Relaxed point defects in Mg2GeO4 (Pnma)

Each is one defect in a periodic cell, named by the atoms that it adds and removes. Nearby atoms may have rearranged, and its site needn't be the most stable one. Unless it was free, the lattice is the bulk crystal's, which may come from another functional.

Sn in place of one Mg atom (Ge16Mg31O64Sn, charge +1, atomic moments summing to 0.9 μB), loosely relaxed in r2SCAN:
112
Lattice="0 -6.0233 -9.8262 0 6.0233 -9.8262 10.2929 -6.0233 0" pbc="T T T"
Ge 0.938 -1.595 -17.508
Mg 5.147 -3.014 -17.195
Ge 9.209 -4.52 -16.885
O 6.103 -1.513 -16.176
O 8.553 -5.927 -16.032
O 8.554 -3.112 -16.031
O 0.531 1.502 -16.021
O 5.766 -4.52 -15.866
O 3.441 -3.126 -15.9
O 3.519 0.104 -15.858
O 0.941 -1.498 -15.763
Ge 4.159 -4.52 -15.051
Mg 10.231 -6.053 -14.716
Mg 7.421 -4.521 -14.678
Mg 10.23 -2.989 -14.715
Mg 2.83 -1.54 -14.746
Ge 6.13 -1.503 -14.427
O 9.316 -4.521 -13.728
O 6.846 -6.147 -13.575
O 6.845 -2.894 -13.575
O 4.521 -1.503 -13.608
O 1.687 -0.117 -13.46
O 9.656 -7.545 -13.41
O 1.698 -2.899 -13.442
O 4.199 -4.52 -13.301
Ge 0.974 -1.504 -12.597
Mg 5.154 -6.031 -12.297
Mg 2.306 -4.521 -12.316
Mg 5.154 -3.008 -12.298
Mg 5.157 -0.005 -12.27
Mg 2.306 1.503 -12.329
Mg 7.974 -7.531 -12.246
Mg 7.975 -1.509 -12.246
Ge 9.3 -4.521 -11.98
O 6.093 -7.532 -11.267
O 6.093 -1.507 -11.267
O 0.622 1.502 -11.175
O 8.582 -9.153 -11.125
O 8.591 -5.915 -11.126
O 0.619 -4.521 -11.14
O 8.592 -3.126 -11.127
O 8.58 0.113 -11.124
O 3.456 -5.914 -10.983
O 5.81 -4.52 -10.995
O 3.458 -3.124 -10.984
O 3.447 0.116 -10.995
O 5.775 1.503 -10.952
O 3.448 2.892 -10.995
O 0.942 -1.502 -10.848
O 0.941 4.508 -10.848
Ge 4.215 -4.519 -10.182
Ge 4.167 1.504 -10.138
Mg 10.245 -9.011 -9.85
Mg 2.848 -7.563 -9.887
Mg 10.287 -6.01 -9.851
Mg 10.287 -3.031 -9.852
Mg 2.849 -1.475 -9.887
Mg 10.244 -0.03 -9.85
Mg 7.472 -4.52 -9.8
Mg 7.446 1.503 -9.803
Ge 6.131 -7.541 -9.519
Ge 6.131 -1.499 -9.519
O 9.358 -10.543 -8.8
O 9.348 -4.52 -8.813
O 6.851 -8.929 -8.665
O 4.524 -7.522 -8.694
O 6.864 -6.148 -8.676
O 6.863 -2.893 -8.676
O 4.524 -1.515 -8.695
O 6.852 -0.111 -8.665
O 1.676 -6.228 -8.564
O 1.677 -2.814 -8.565
O 9.644 -7.511 -8.511
O 9.643 -1.529 -8.512
O 1.695 -0.079 -8.549
O 1.692 3.083 -8.549
O 4.318 -4.52 -8.42
O 4.202 1.504 -8.389
Ge 0.939 -1.424 -7.681
Mg 5.235 -6.036 -7.376
Sn 2.292 -4.521 -7.403
Mg 5.233 -3.004 -7.377
Mg 5.146 -0.001 -7.369
Mg 2.326 1.503 -7.4
Mg 7.971 -7.519 -7.339
Mg 7.97 -1.52 -7.338
Ge 9.319 -4.52 -7.064
O 6.1 -1.503 -6.351
O 8.605 -5.913 -6.212
O 8.606 -3.125 -6.212
O 0.635 1.503 -6.244
O 5.83 -4.52 -6.055
O 3.439 0.11 -6.074
O 3.52 -3.121 -6.032
O 0.941 -1.52 -5.936
Ge 4.266 -4.52 -5.183
Mg 7.495 -4.52 -4.865
Mg 2.83 -1.477 -4.919
Mg 0.004 0.005 -4.908
Mg 0.004 3.001 -4.908
Ge 6.127 -1.513 -4.601
O 9.357 -4.521 -3.893
O 6.846 -6.13 -3.757
O 6.843 -2.91 -3.758
O 4.52 -1.511 -3.782
O 9.655 -7.518 -3.584
O 1.685 -2.902 -3.633
O 1.699 -0.119 -3.616
O 4.218 -4.52 -3.448
Ge 0.974 -1.513 -2.77
Mg 5.156 -3.011 -2.444
Ge 9.31 -4.52 -2.145

Sn in place of one Mg atom (Ge40Mg79O160Sn, charge +2), loosely relaxed in r2SCAN:
280
Lattice="-10.2929 -6.0233 9.8262 10.2929 -6.0233 9.8262 0 6.0233 14.7394" pbc="T T T"
O 0.945 -1.479 3.902
Mg 2.813 -1.563 4.918
Mg -0.058 -0.028 4.957
O -3.452 -2.901 6.071
O 1.697 -2.892 6.206
O -0.634 -1.517 6.247
O 1.686 -0.118 6.201
Ge 0.973 -1.508 7.068
Mg -5.148 -3.005 7.349
Mg 5.14 -3.012 7.367
Mg -2.319 -1.515 7.41
Ge -0.975 -4.521 7.678
Ge -0.994 1.506 7.69
O -4.213 -1.511 8.384
O 0.63 -4.516 8.495
O -1.704 -3.133 8.529
O -1.709 0.11 8.529
O 0.616 1.505 8.5
O -4.523 -4.519 8.702
O 5.762 -4.515 8.689
O 3.443 -3.121 8.657
O 3.443 0.115 8.659
O 0.943 -1.504 8.813
Ge -6.129 -4.52 9.476
Ge 4.155 -4.515 9.51
Mg -2.81 -4.518 9.847
Mg 7.427 -4.522 9.842
Mg 0.004 -3.016 9.827
Mg 2.835 -1.508 9.791
Mg -0.006 -0.003 9.832
Mg -0.006 3.011 9.836
Ge -4.166 -1.504 10.13
O -0.944 -4.52 10.84
O -0.954 1.505 10.844
O 4.523 -1.512 10.95
O -3.451 -6.126 10.975
O 6.856 -6.141 10.985
O -3.453 -2.908 10.975
O 6.861 -2.901 10.986
O -5.774 -1.535 10.962
O -3.454 -0.119 10.988
O 1.702 -6.139 11.12
O 1.701 -2.899 11.118
O 1.699 -0.117 11.118
O -8.616 -6.104 11.185
O -0.628 -1.509 11.152
O -6.133 -4.517 11.268
O 4.203 -4.518 11.259
Ge 0.981 -1.509 11.969
Mg 2.313 -4.518 12.241
Mg 2.314 1.494 12.243
Mg -2.293 -7.536 12.318
Mg -5.061 -6.035 12.263
Mg 5.138 -6.025 12.279
Sn -7.99 -4.517 12.301
Mg -5.062 -2.997 12.266
Mg 5.141 -3.013 12.281
Mg -2.295 -1.497 12.322
Mg 5.146 -0.009 12.275
Ge -0.972 -4.518 12.59
Ge 9.229 -4.517 12.581
Ge -0.979 1.508 12.593
O -4.205 -7.519 13.302
O 6.09 -7.529 13.297
O -4.205 -1.513 13.306
O 6.096 -1.509 13.298
O -1.706 -5.905 13.441
O 8.595 -5.918 13.447
O -9.69 -4.517 13.415
O 0.631 -4.519 13.411
O -1.708 -3.132 13.438
O 8.598 -3.116 13.448
O -1.704 0.12 13.444
O 0.629 1.508 13.409
O -1.696 2.904 13.441
O 3.448 -5.91 13.578
O -6.89 -5.846 13.568
O -4.514 -4.517 13.596
O 5.778 -4.52 13.607
O -6.889 -3.187 13.569
O 3.449 -3.126 13.573
O 3.451 0.102 13.572
O 0.946 -7.529 13.721
O 0.943 -1.505 13.717
O 0.958 4.529 13.736
Ge 4.167 -4.516 14.423
Ge 4.182 1.484 14.42
Ge -6.054 -4.517 14.484
Mg 0 -9.032 14.735
Mg 2.834 -7.527 14.699
Mg 0.009 -6.023 14.738
Mg 0.007 -3.011 14.734
Mg 2.833 -1.511 14.698
Mg -7.477 -1.447 14.75
Mg -0.001 -0.001 14.736
Mg -0.002 3.002 14.714
Mg -2.793 -4.517 14.783
Mg 7.421 -4.515 14.812
Mg -2.834 1.512 14.773
Ge 6.119 -7.533 15.046
Ge 6.121 -1.496 15.048
Ge -4.16 -7.531 15.053
Ge -4.156 -1.503 15.058
O -5.779 -7.5 15.849
O -0.936 -4.517 15.756
O 9.333 -4.517 15.759
O -0.939 1.518 15.756
O -3.449 -8.92 15.9
O 4.515 -7.527 15.869
O -3.458 -6.124 15.891
O 6.848 -6.147 15.9
O -3.457 -2.913 15.892
O 6.846 -2.886 15.899
O -5.776 -1.533 15.854
O 4.516 -1.498 15.865
O -3.446 -0.111 15.903
O -3.447 3.129 15.898
O 1.695 -8.922 16.043
O 1.704 -6.138 16.044
O -8.607 -2.895 16.03
O 1.699 -2.895 16.031
O 1.696 -0.109 16.03
O 1.72 3.154 16.024
O -0.627 -7.529 16.073
O -0.63 -1.506 16.061
O -0.628 4.529 16.056
O -6.093 -4.518 16.203
O 4.207 -4.512 16.173
O 4.2 1.515 16.17
Ge 0.979 -7.527 16.888
Ge 0.978 -1.503 16.878
Ge 0.94 4.47 16.903
Mg -2.312 -7.525 17.229
Mg -5.136 -6.032 17.22
Mg 5.149 -6.013 17.19
Mg -8.003 -4.519 17.179
Mg 2.317 -4.506 17.153
Mg -5.133 -3.006 17.222
Mg 5.143 -3 17.191
Mg -2.301 -1.503 17.238
Mg 7.969 -1.496 17.241
Mg -5.146 0 17.201
Mg 5.146 0.004 17.191
Mg 2.32 1.489 17.156
Mg -2.338 4.498 17.224
Ge -0.995 -10.541 17.494
Ge -0.972 -4.515 17.505
Ge -0.977 1.507 17.505
O -4.196 -7.536 18.21
O -4.194 -1.503 18.212
O 6.088 -1.498 18.212
O 0.606 -10.542 18.336
O 0.635 -4.518 18.324
O 0.634 1.528 18.317
O -1.686 2.91 18.349
O -1.714 -9.152 18.352
O -1.692 -5.912 18.35
O -1.7 -3.128 18.354
O 8.59 -3.119 18.358
O -1.697 0.119 18.355
O 3.429 -9.142 18.509
O 3.457 -5.89 18.487
O -4.517 -4.521 18.526
O 5.781 -4.51 18.517
O -6.849 -3.133 18.49
O 3.449 -3.112 18.486
O -6.845 0.109 18.496
O 3.444 0.122 18.483
O -4.521 1.505 18.526
O 5.773 1.515 18.515
O 3.444 2.907 18.489
O 0.957 -7.542 18.648
O -9.347 -1.511 18.645
O 0.944 -1.501 18.628
Ge -6.126 -4.523 19.342
Ge 4.178 -4.496 19.336
Ge -6.127 1.502 19.345
Ge 4.168 1.51 19.335
Mg -0.06 -9.02 19.615
Mg 2.865 -7.472 19.581
Mg 0.001 -6.013 19.628
Mg 0.002 -3.008 19.649
Mg -7.456 -1.511 19.62
Mg 2.831 -1.498 19.611
Mg 0.003 0.001 19.648
Mg -2.829 -4.52 19.688
Mg 7.453 -4.51 19.693
Mg -2.836 1.502 19.687
Mg -0.008 3 19.663
Ge -4.165 -7.537 19.961
Ge -4.163 -1.509 19.962
Ge 6.117 -1.502 19.961
O -0.933 -10.541 20.673
O -0.934 -4.528 20.669
O -0.948 1.503 20.667
O -3.439 -6.146 20.808
O -3.44 -2.9 20.809
O 6.839 -2.894 20.811
O -5.771 -1.514 20.78
O 4.511 -1.504 20.78
O -3.449 -0.114 20.812
O 6.841 -0.112 20.81
O 1.721 -6.165 20.94
O 1.698 -2.899 20.944
O 1.697 -0.112 20.942
O 1.677 -8.954 21.011
O -0.626 -7.54 20.97
O -8.593 -2.9 20.957
O -0.627 -1.507 20.973
O 9.664 -1.503 20.99
O -8.596 -0.117 20.957
O -6.09 -4.525 21.089
O 4.199 -4.523 21.086
O -6.102 1.502 21.1
O 4.195 1.516 21.083
Ge 0.942 -7.481 21.818
Ge -9.316 -1.51 21.803
Ge 0.979 -1.505 21.792
Mg -2.334 -7.509 22.141
Mg 5.149 -6.018 22.11
Mg 2.321 -4.498 22.073
Mg -5.135 -3.026 22.1
Mg 5.143 -3.008 22.107
Mg -2.304 -1.505 22.139
Mg 7.967 -1.511 22.135
Mg -5.144 -0.011 22.089
Mg 5.137 0.002 22.104
Mg 2.31 1.499 22.071
Ge -0.976 -4.514 22.419
O -4.206 -1.505 23.12
O 6.088 -1.503 23.125
O 0.634 -4.535 23.233
O -1.682 -5.919 23.263
O -1.697 -3.127 23.269
O -1.703 0.115 23.268
O 8.577 0.117 23.263
O 3.445 -5.914 23.407
O -4.506 -4.528 23.429
O 5.775 -4.522 23.434
O -6.832 -3.145 23.398
O 3.446 -3.129 23.403
O -6.864 0.105 23.421
O 3.44 0.115 23.399
O 0.947 -1.51 23.542
O 0.947 -7.555 23.557
Ge 4.17 -4.518 24.254
Mg -7.427 -1.565 24.492
Mg 2.833 -1.504 24.526
Mg 10.231 -0.017 24.527
Mg -0.058 -9.005 24.611
Mg -0.007 -6.01 24.581
Mg -2.831 -4.516 24.602
Mg 0.006 -3.01 24.565
Mg 0.008 -0.002 24.562
Ge -4.164 -1.505 24.866
Ge 6.121 -1.504 24.873
O -0.947 -4.512 25.586
O -3.446 -6.13 25.723
O -3.452 -2.89 25.724
O -5.773 -1.473 25.697
O 4.517 -1.506 25.694
O -0.634 -7.518 25.904
O 1.698 -6.143 25.867
O 1.701 -2.901 25.861
O -0.625 -1.505 25.89
O 4.199 -4.527 26.003
Ge 0.972 -7.529 26.725
Ge 0.983 -1.506 26.709
Mg 2.311 -4.512 26.992
Mg -5.144 -3.013 27.018
Mg 5.138 -3.014 27.021
Ge -0.978 -4.516 27.336
O -1.701 -5.907 28.184
O 0.628 -4.52 28.154
O -1.702 -3.124 28.183
O 3.445 -3.13 28.324
Mg -0.003 -6.025 29.479
Mg -2.839 -4.523 29.507
O -0.949 -4.516 30.49
Mg 2.286 -4.519 31.883

Sn in place of one Mg atom (Ge16Mg31O64Sn, charge +2), loosely relaxed in HSE06:
112
Lattice="0 -6.0233 -9.8262 0 6.0233 -9.8262 10.2929 -6.0233 0" pbc="T T T"
Ge 0.95 -1.551 -17.491
Mg 5.149 -3.016 -17.198
Ge 9.242 -4.519 -16.894
O 6.093 -1.499 -16.177
O 0.617 1.503 -16.079
O 8.604 -5.914 -16.036
O 8.604 -3.124 -16.037
O 5.771 -4.52 -15.866
O 3.449 -3.133 -15.896
O 3.4 0.181 -15.924
O 0.951 -1.485 -15.758
Ge 4.171 -4.521 -15.052
Mg 10.247 -6.052 -14.7
Mg 7.428 -4.521 -14.671
Mg 10.246 -2.987 -14.7
Mg 2.82 -1.559 -14.74
Ge 6.133 -1.503 -14.432
O 9.335 -4.52 -13.725
O 6.841 -6.153 -13.582
O 6.841 -2.887 -13.583
O 4.522 -1.481 -13.638
O 9.671 -7.545 -13.396
O 1.7 -2.891 -13.438
O 1.689 -0.127 -13.442
O 4.197 -4.52 -13.305
Ge 0.979 -1.511 -12.583
Mg 5.144 -6.034 -12.299
Mg 2.289 -4.52 -12.332
Mg 5.144 -3.005 -12.3
Mg 5.164 -0.004 -12.275
Mg 2.3 1.503 -12.316
Mg 7.981 -7.53 -12.244
Mg 7.98 -1.509 -12.244
Ge 9.314 -4.519 -11.978
O 6.09 -7.527 -11.266
O 6.091 -1.513 -11.266
O 0.607 -4.52 -11.152
O 0.623 1.503 -11.166
O 8.583 -9.159 -11.13
O 8.601 -5.907 -11.133
O 8.601 -3.132 -11.133
O 8.582 0.12 -11.13
O 3.435 -5.912 -10.973
O 5.77 -4.519 -10.95
O 3.436 -3.127 -10.973
O 3.456 0.123 -10.996
O 5.772 1.503 -10.958
O 3.457 2.884 -10.996
O 0.96 -1.521 -10.834
O 0.961 4.528 -10.835
Ge 4.17 -4.519 -10.181
Ge 4.175 1.503 -10.144
Mg 10.24 -9.025 -9.861
Mg 2.866 -7.575 -9.896
Mg 2.866 -1.465 -9.896
Mg 10.239 -0.015 -9.862
Mg 7.477 -4.52 -9.806
Mg 0.002 0.003 -9.85
Mg 7.441 1.503 -9.808
Mg 0.003 3.004 -9.849
Ge 6.132 -7.534 -9.525
Ge 6.131 -1.507 -9.525
O 9.361 -10.543 -8.798
O 9.367 -4.52 -8.81
O 6.852 -8.914 -8.672
O 4.53 -7.509 -8.702
O 6.848 -6.138 -8.683
O 6.848 -2.903 -8.682
O 4.53 -1.53 -8.702
O 6.852 -0.128 -8.672
O 9.679 -7.543 -8.505
O 1.684 -6.1 -8.458
O 1.685 -2.941 -8.457
O 9.679 -1.497 -8.505
O 1.721 -0.149 -8.535
O 1.722 3.155 -8.535
O 4.148 -4.52 -8.393
O 4.2 1.503 -8.4
Ge 0.95 -1.466 -7.665
Mg 5.227 -6.036 -7.397
Sn 2.311 -4.521 -7.353
Mg 5.226 -3.003 -7.396
Mg 5.149 -0.001 -7.373
Mg 2.33 1.503 -7.405
Mg 7.979 -7.522 -7.341
Mg 7.979 -1.517 -7.341
Ge 9.325 -4.52 -7.067
O 6.094 -1.517 -6.35
O 0.635 1.503 -6.258
O 8.61 -5.91 -6.225
O 8.61 -3.13 -6.225
O 5.772 -4.521 -6.062
O 3.4 -3.198 -6.097
O 3.449 0.115 -6.07
O 0.951 -1.532 -5.932
Ge 4.234 -4.52 -5.184
Mg 7.49 -4.52 -4.873
Mg 2.82 -1.458 -4.914
Mg 0.004 0.005 -4.905
Mg 0.004 3.001 -4.905
Ge 6.133 -1.514 -4.605
O 9.352 -4.52 -3.895
O 6.839 -6.13 -3.771
O 6.838 -2.91 -3.772
O 4.523 -1.536 -3.811
O 9.671 -7.519 -3.569
O 1.689 -2.892 -3.617
O 1.7 -0.126 -3.613
O 4.201 -4.52 -3.469
Ge 0.979 -1.507 -2.757
Mg 5.164 -3.013 -2.449
Ge 9.303 -4.519 -2.154

Sn in place of one Mg atom (Ge16Mg31O64Sn, charge +1, atomic moments summing to 0.9 μB), relaxed in HSE06:
112
Lattice="0 -6.0233 -9.8262 0 6.0233 -9.8262 10.2929 -6.0233 0" pbc="T T T"
Ge 0.937 -1.587 -17.51
Mg 5.146 -3.016 -17.193
Ge 9.216 -4.52 -16.885
O 6.102 -1.512 -16.17
O 8.557 -5.918 -16.039
O 8.558 -3.121 -16.039
O 0.536 1.503 -16.029
O 5.761 -4.521 -15.862
O 3.44 -3.132 -15.895
O 3.514 0.116 -15.858
O 0.944 -1.494 -15.773
Ge 4.161 -4.519 -15.053
Mg 10.232 -6.049 -14.719
Mg 7.418 -4.521 -14.674
Mg 10.233 -2.991 -14.718
Mg 2.835 -1.536 -14.75
Ge 6.126 -1.504 -14.426
O 9.316 -4.52 -13.723
O 6.844 -6.155 -13.582
O 6.844 -2.887 -13.581
O 4.526 -1.502 -13.613
O 1.684 -0.122 -13.454
O 9.664 -7.543 -13.408
O 1.699 -2.891 -13.436
O 4.194 -4.52 -13.309
Ge 0.974 -1.504 -12.596
Mg 5.155 -6.032 -12.3
Mg 2.304 -4.521 -12.316
Mg 5.154 -3.007 -12.301
Mg 5.156 -0.005 -12.269
Mg 2.303 1.503 -12.328
Mg 7.977 -7.532 -12.245
Mg 7.977 -1.508 -12.245
Ge 9.3 -4.52 -11.98
O 6.095 -7.533 -11.26
O 6.095 -1.507 -11.26
O 0.614 1.503 -11.179
O 8.588 -9.159 -11.129
O 8.594 -5.908 -11.134
O 0.615 -4.52 -11.143
O 8.594 -3.131 -11.133
O 8.588 0.12 -11.129
O 3.461 -5.905 -10.976
O 5.802 -4.52 -10.994
O 3.462 -3.132 -10.976
O 3.448 0.119 -10.986
O 3.449 2.888 -10.985
O 0.945 -1.503 -10.853
O 5.766 1.503 -10.946
O 0.946 4.51 -10.854
Ge 4.218 -4.519 -10.181
Ge 4.165 1.503 -10.138
Mg 2.85 -7.557 -9.884
Mg 10.286 -6.011 -9.854
Mg 10.286 -3.029 -9.854
Mg 2.85 -1.482 -9.883
Mg 10.248 -9.011 -9.849
Mg 7.468 -4.52 -9.799
Mg 10.248 -0.029 -9.849
Mg 7.443 1.503 -9.803
Ge 6.128 -7.541 -9.518
Ge 6.128 -1.5 -9.518
O 9.358 -10.543 -8.792
O 9.346 -4.52 -8.808
O 6.847 -8.924 -8.671
O 4.53 -7.524 -8.696
O 6.859 -6.154 -8.68
O 6.859 -2.887 -8.68
O 4.53 -1.516 -8.696
O 6.847 -0.117 -8.671
O 1.68 -6.22 -8.556
O 1.68 -2.822 -8.555
O 9.651 -7.513 -8.507
O 9.651 -1.528 -8.507
O 1.686 -0.087 -8.541
O 1.686 3.092 -8.541
O 4.306 -4.519 -8.421
O 4.199 1.503 -8.395
Ge 0.937 -1.43 -7.684
Mg 5.231 -6.034 -7.374
Sn 2.283 -4.521 -7.399
Mg 5.231 -3.006 -7.374
Mg 5.146 -0.001 -7.368
Mg 2.322 1.503 -7.405
Mg 7.972 -7.518 -7.337
Mg 7.972 -1.521 -7.337
Ge 9.319 -4.52 -7.065
O 6.101 -1.505 -6.344
O 8.611 -5.909 -6.217
O 8.612 -3.13 -6.217
O 0.627 1.503 -6.249
O 3.44 0.117 -6.069
O 5.823 -4.52 -6.05
O 3.514 -3.133 -6.033
O 0.944 -1.522 -5.947
Ge 4.267 -4.52 -5.184
Mg 7.493 -4.52 -4.865
Mg 2.834 -1.481 -4.924
Mg 0.006 0.004 -4.908
Mg 0.007 3.003 -4.908
Ge 6.126 -1.515 -4.6
O 9.357 -4.52 -3.887
O 6.84 -6.136 -3.763
O 6.839 -2.905 -3.762
O 4.526 -1.514 -3.787
O 9.664 -7.521 -3.582
O 1.684 -2.896 -3.628
O 1.699 -0.128 -3.61
O 4.215 -4.52 -3.456
Ge 0.973 -1.514 -2.771
Mg 5.156 -3.012 -2.443
Ge 9.315 -4.52 -2.145

Sn in place of one Mg atom (Ge16Mg31O64Sn), loosely relaxed in HSE06:
112
Lattice="0 -6.0233 -9.8262 0 6.0233 -9.8262 10.2929 -6.0233 0" pbc="T T T"
O 1.661 -0.292 -18.471
Ge 0.931 -1.613 -17.532
Mg 5.143 -3.015 -17.191
Ge 9.176 -4.52 -16.873
O 6.114 -1.53 -16.165
O 8.506 -5.926 -16.042
O 8.505 -3.113 -16.042
O 0.443 1.503 -15.982
O 5.748 -4.52 -15.857
O 3.433 -3.132 -15.892
O 0.942 -1.494 -15.79
O 3.673 0.027 -15.768
Ge 4.148 -4.52 -15.051
Mg 10.21 -6.043 -14.737
Mg 7.407 -4.521 -14.675
Mg 10.21 -2.996 -14.736
Mg 2.849 -1.519 -14.747
Ge 6.109 -1.503 -14.423
O 9.287 -4.52 -13.713
O 6.842 -6.157 -13.58
O 6.842 -2.885 -13.58
O 4.526 -1.534 -13.576
O 1.676 -0.114 -13.468
O 9.651 -7.542 -13.425
O 1.692 -2.891 -13.435
O 4.191 -4.52 -13.309
Ge 0.962 -1.494 -12.616
Mg 7.969 -7.53 -12.251
Mg 5.164 -6.027 -12.294
Mg 2.316 -4.52 -12.302
Mg 5.164 -3.014 -12.293
Mg 7.968 -1.509 -12.251
Mg 5.147 -0.007 -12.267
Mg 2.307 1.503 -12.344
Ge 9.285 -4.519 -11.976
O 6.097 -7.538 -11.252
O 6.097 -1.502 -11.252
O 0.606 1.503 -11.191
O 8.588 -9.157 -11.134
O 8.588 -5.912 -11.131
O 0.619 -4.52 -11.139
O 8.587 -3.127 -11.131
O 8.588 0.118 -11.134
O 3.477 -5.9 -10.974
O 5.829 -4.521 -11.026
O 3.477 -3.139 -10.974
O 3.441 0.117 -10.981
O 3.441 2.891 -10.981
O 0.924 -1.483 -10.88
O 5.762 1.503 -10.939
O 0.924 4.489 -10.88
Ge 4.255 -4.519 -10.176
Ge 4.157 1.504 -10.137
Mg 2.836 -7.546 -9.885
Mg 10.277 -6.004 -9.855
Mg 10.277 -3.036 -9.855
Mg 2.837 -1.493 -9.885
Mg 10.252 -8.998 -9.844
Mg 7.456 -4.52 -9.785
Mg 10.251 -0.043 -9.843
Mg 7.447 1.503 -9.803
Ge 6.128 -7.55 -9.51
Ge 6.128 -1.491 -9.51
O 9.355 -10.544 -8.785
O 9.329 -4.52 -8.805
O 6.841 -8.941 -8.673
O 4.529 -7.535 -8.696
O 6.881 -6.176 -8.678
O 6.881 -2.865 -8.679
O 4.528 -1.504 -8.696
O 6.841 -0.099 -8.672
O 1.661 -2.725 -8.644
O 9.627 -7.495 -8.506
O 4.488 -4.519 -8.458
O 9.627 -1.546 -8.506
O 1.657 -0.032 -8.541
O 1.656 3.037 -8.541
O 4.197 1.503 -8.393
Ge 0.931 -1.404 -7.705
Mg 5.243 -6.032 -7.353
Sn 2.27 -4.52 -7.423
Mg 5.244 -3.007 -7.354
Mg 5.143 -0.001 -7.365
Mg 2.319 1.503 -7.397
Mg 7.965 -7.515 -7.335
Mg 7.965 -1.525 -7.336
Ge 9.321 -4.52 -7.061
O 6.114 -1.486 -6.339
O 8.618 -5.91 -6.212
O 8.618 -3.129 -6.212
O 0.627 1.504 -6.238
O 3.433 0.115 -6.066
O 5.879 -4.519 -6.048
O 0.943 -1.523 -5.964
O 3.671 -3.046 -5.942
Ge 4.306 -4.521 -5.19
Mg 7.5 -4.521 -4.859
Mg 2.849 -1.498 -4.921
Mg 0.011 0.002 -4.916
Mg 0.011 3.005 -4.916
Ge 6.109 -1.515 -4.596
O 9.361 -4.52 -3.882
O 6.835 -6.139 -3.759
O 6.834 -2.903 -3.758
O 4.526 -1.485 -3.75
O 9.651 -7.521 -3.599
O 1.676 -2.903 -3.642
O 1.692 -0.126 -3.609
O 4.228 -4.52 -3.448
Ge 0.962 -1.523 -2.79
Mg 5.147 -3.011 -2.441
Ge 9.321 -4.52 -2.14

Sb in place of one Mg atom (Ge16Mg31O64Sb, charge +3), loosely relaxed in r2SCAN:
112
Lattice="0 -6.0233 -9.8262 0 6.0233 -9.8262 10.2929 -6.0233 0" pbc="T T T"
Ge 0.948 -1.554 -17.473
Mg 5.152 -3.016 -17.201
Ge 9.232 -4.52 -16.909
O 6.093 -1.497 -16.187
O 0.664 1.503 -16.091
O 8.628 -5.919 -16.031
O 8.631 -3.12 -16.031
O 3.346 0.209 -15.95
O 5.786 -4.52 -15.872
O 3.452 -3.129 -15.901
O 0.955 -1.481 -15.74
Ge 4.182 -4.52 -15.048
Mg 10.24 -6.067 -14.678
Mg 7.429 -4.519 -14.661
Mg 10.24 -2.974 -14.677
Mg 2.805 -1.597 -14.716
Ge 6.136 -1.501 -14.436
O 9.345 -4.521 -13.735
O 6.843 -6.15 -13.577
O 6.841 -2.889 -13.577
O 4.513 -1.465 -13.649
O 9.665 -7.552 -13.389
O 1.698 -2.901 -13.44
O 1.692 -0.129 -13.443
O 4.198 -4.52 -13.295
Ge 0.979 -1.517 -12.571
Mg 5.142 -6.037 -12.302
Mg 2.277 -4.521 -12.336
Mg 5.141 -3.003 -12.302
Mg 5.17 -0.003 -12.276
Mg 2.296 1.503 -12.312
Mg 7.976 -7.529 -12.245
Mg 7.976 -1.512 -12.244
Ge 9.317 -4.52 -11.979
O 6.085 -7.524 -11.278
O 6.085 -1.516 -11.278
O 0.599 -4.521 -11.151
O 0.632 1.503 -11.16
O 8.565 -9.157 -11.128
O 8.601 -5.912 -11.128
O 8.602 -3.128 -11.128
O 8.564 0.117 -11.128
O 3.415 -5.921 -10.976
O 3.417 -3.119 -10.975
O 3.456 0.124 -11.013
O 5.78 1.503 -10.968
O 3.457 2.884 -11.013
O 5.758 -4.521 -10.931
O 0.968 -1.532 -10.814
O 0.967 4.539 -10.814
Ge 4.143 -4.52 -10.189
Ge 4.179 1.504 -10.149
Mg 10.214 -9.025 -9.881
Mg 2.884 -7.597 -9.915
Mg 2.885 -1.441 -9.915
Mg 0.008 0 -9.854
Mg 10.213 -0.014 -9.88
Mg 0.008 3.006 -9.854
Mg 7.487 -4.52 -9.812
Mg 7.434 1.503 -9.816
Ge 6.14 -7.534 -9.534
Ge 6.139 -1.507 -9.533
O 9.367 -10.543 -8.811
O 9.384 -4.521 -8.82
O 6.86 -8.915 -8.667
O 4.529 -7.497 -8.703
O 6.858 -6.13 -8.683
O 6.855 -2.911 -8.682
O 4.528 -1.541 -8.702
O 6.861 -0.126 -8.667
O 9.689 -7.56 -8.509
O 9.689 -1.479 -8.508
O 1.747 -0.175 -8.539
O 1.746 3.181 -8.538
O 1.693 -6.04 -8.412
O 4.086 -4.52 -8.369
O 1.692 -3.002 -8.41
O 4.202 1.504 -8.399
Ge 0.948 -1.462 -7.646
Mg 5.253 -6.044 -7.413
Mg 5.249 -2.994 -7.41
Mg 5.152 0.002 -7.376
Mg 2.343 1.503 -7.401
Mg 7.981 -7.523 -7.344
Sb 2.314 -4.525 -7.33
Mg 7.981 -1.517 -7.343
Ge 9.327 -4.52 -7.072
O 6.092 -1.518 -6.361
O 0.646 1.503 -6.261
O 8.609 -5.916 -6.226
O 8.611 -3.123 -6.227
O 5.759 -4.521 -6.083
O 3.348 -3.228 -6.128
O 3.451 0.114 -6.075
O 0.955 -1.537 -5.914
Ge 4.244 -4.522 -5.173
Mg 7.498 -4.519 -4.878
Mg 2.805 -1.419 -4.89
Mg 0 0.008 -4.9
Mg 0 2.997 -4.899
Ge 6.136 -1.513 -4.61
O 9.349 -4.521 -3.907
O 6.836 -6.118 -3.775
O 6.834 -2.921 -3.776
O 4.513 -1.549 -3.822
O 9.665 -7.511 -3.562
O 1.691 -2.889 -3.617
O 1.699 -0.118 -3.614
O 4.192 -4.52 -3.464
Ge 0.979 -1.501 -2.744
Mg 5.169 -3.013 -2.45
Ge 9.287 -4.52 -2.163
